Relaxed point defects in Zr5Ge4 (P41212)

Each is one defect in a periodic cell, named by the atoms that it adds and removes. Nearby atoms may have rearranged, and its site needn't be the most stable one. Unless it was free, the lattice is the bulk crystal's, which may come from another functional.

One Zr vacancy (Ge32Zr39), relaxed in r2SCAN:
71
Lattice="7.2586 7.2586 0 -7.2586 7.2586 0 0 0 13.1992" pbc="T T T"
Zr 1.242 8.501 0
Zr -3.656 6.14 0.414
Zr 3.609 6.138 0.409
Ge 1.446 3.955 0.86
Ge 1.428 11.178 0.861
Ge -1.467 8.285 1.029
Ge 5.718 8.265 1.069
Zr -0.001 6.154 1.625
Zr -3.696 9.768 1.622
Zr 0.039 13.467 1.561
Zr 3.593 9.793 1.679
Ge -2.156 11.9 2.237
Ge -2.187 4.671 2.268
Ge -5.07 7.58 2.419
Ge 2.177 7.554 2.431
Zr 0.008 2.51 2.861
Zr -0.005 9.776 2.883
Zr -4.888 4.897 3.289
Zr 2.39 4.878 3.295
Zr 4.746 7.245 3.708
Zr -2.51 7.256 3.716
Ge -0.299 12.359 4.137
Ge -0.285 5.058 4.171
Ge -4.646 9.428 4.319
Ge 2.601 9.43 4.335
Zr -2.518 3.642 4.915
Zr -2.51 10.905 4.909
Zr 1.113 7.242 4.978
Zr -6.139 7.262 4.98
Ge -1.023 1.465 5.563
Ge -1.024 8.72 5.565
Ge -3.922 5.82 5.727
Ge 3.343 5.819 5.73
Zr 1.127 3.626 6.182
Zr 1.112 10.909 6.175
Zr -1.249 6.01 6.6
Zr 6.016 6.016 6.6
Zr -3.633 8.385 7.017
Zr 3.651 8.37 7.024
Ge -1.438 3.337 7.472
Ge -1.44 10.602 7.469
Ge -5.794 6.235 7.637
Ge 1.461 6.234 7.635
Zr 0.004 1.119 8.219
Zr -0.016 8.372 8.222
Zr -3.616 4.74 8.284
Zr 3.646 4.748 8.29
Ge 2.169 2.612 8.88
Ge 2.172 9.859 8.864
Ge -2.201 6.974 9.028
Ge 5.101 6.96 9.062
Zr -0.002 4.749 9.483
Zr -0.013 12.004 9.491
Zr -2.362 2.371 9.91
Zr -2.38 9.648 9.904
Zr -4.749 7.267 10.338
Zr 2.517 7.253 10.316
Ge 0.322 2.188 10.78
Ge 0.295 9.436 10.768
Ge -2.587 5.071 10.931
Ge 4.641 5.103 10.963
Zr 2.535 10.851 11.52
Zr 2.509 3.563 11.577
Zr -1.105 7.257 11.575
Zr 6.209 7.298 11.638
Ge 1.007 12.976 12.13
Ge 1.027 5.791 12.17
Ge -3.304 8.704 12.34
Ge 3.919 8.686 12.338
Zr -1.118 3.602 12.785
Zr -1.121 10.867 12.79

One Ge vacancy (Ge31Zr40), relaxed in r2SCAN:
71
Lattice="7.2586 7.2586 0 -7.2586 7.2586 0 0 0 13.1992" pbc="T T T"
Zr 1.265 8.547 0.011
Zr -3.607 6.142 0.393
Zr 3.712 6.168 0.453
Ge 1.392 3.908 0.856
Ge 1.453 11.182 0.879
Ge -1.437 8.276 1.028
Ge 5.81 8.26 1.039
Zr 0.029 6.103 1.544
Zr 0.026 13.394 1.637
Zr -3.642 9.765 1.666
Zr 3.622 9.76 1.69
Ge -2.162 4.644 2.256
Ge -2.152 11.886 2.272
Ge -5.054 7.539 2.416
Ge 2.188 7.52 2.405
Zr 0.013 2.479 2.892
Zr 0.015 9.766 2.888
Zr -4.865 4.877 3.303
Zr 2.391 4.869 3.282
Zr -2.492 7.246 3.699
Zr 4.76 7.25 3.706
Ge -0.289 5.074 4.138
Ge -0.277 12.321 4.185
Ge -4.642 9.425 4.327
Ge 2.607 9.43 4.337
Zr -2.512 3.643 4.907
Zr -2.506 10.897 4.934
Zr -6.137 7.249 4.976
Zr 1.117 7.248 4.952
Ge -1.024 1.455 5.57
Ge -1.018 8.713 5.569
Ge -3.911 5.826 5.725
Ge 3.343 5.819 5.717
Zr 1.112 3.635 6.168
Zr 1.122 10.895 6.2
Zr -1.246 6.012 6.588
Zr 6.012 6.012 6.605
Zr -3.622 8.39 7.019
Zr 3.625 8.38 7.013
Ge -1.469 3.324 7.446
Ge -1.445 10.605 7.488
Ge -5.807 6.236 7.639
Ge 1.468 6.25 7.587
Zr -0.018 1.115 8.231
Zr -0.014 8.364 8.237
Zr -3.625 4.752 8.28
Zr 3.624 4.753 8.292
Ge 2.16 2.616 8.878
Ge 2.158 9.867 8.868
Ge -2.185 6.975 9.041
Ge 5.052 6.971 9.034
Zr -0.029 4.739 9.356
Zr -0.02 12.019 9.505
Zr 4.853 9.632 9.891
Zr -2.385 9.658 9.918
Zr -4.743 7.271 10.324
Zr 2.479 7.265 10.301
Ge 0.254 2.241 10.776
Ge 0.3 9.448 10.788
Ge -2.548 5.071 10.935
Ge 4.602 5.115 10.974
Zr 2.531 10.895 11.52
Zr 2.399 3.742 11.551
Zr -0.998 7.207 11.589
Zr 6.154 7.282 11.573
Ge 1.025 13.06 12.163
Ge -3.321 8.738 12.3
Ge 3.904 8.685 12.328
Zr -1.201 3.534 12.839
Zr -1.118 10.887 12.798
Zr -6.004 8.499 13.187
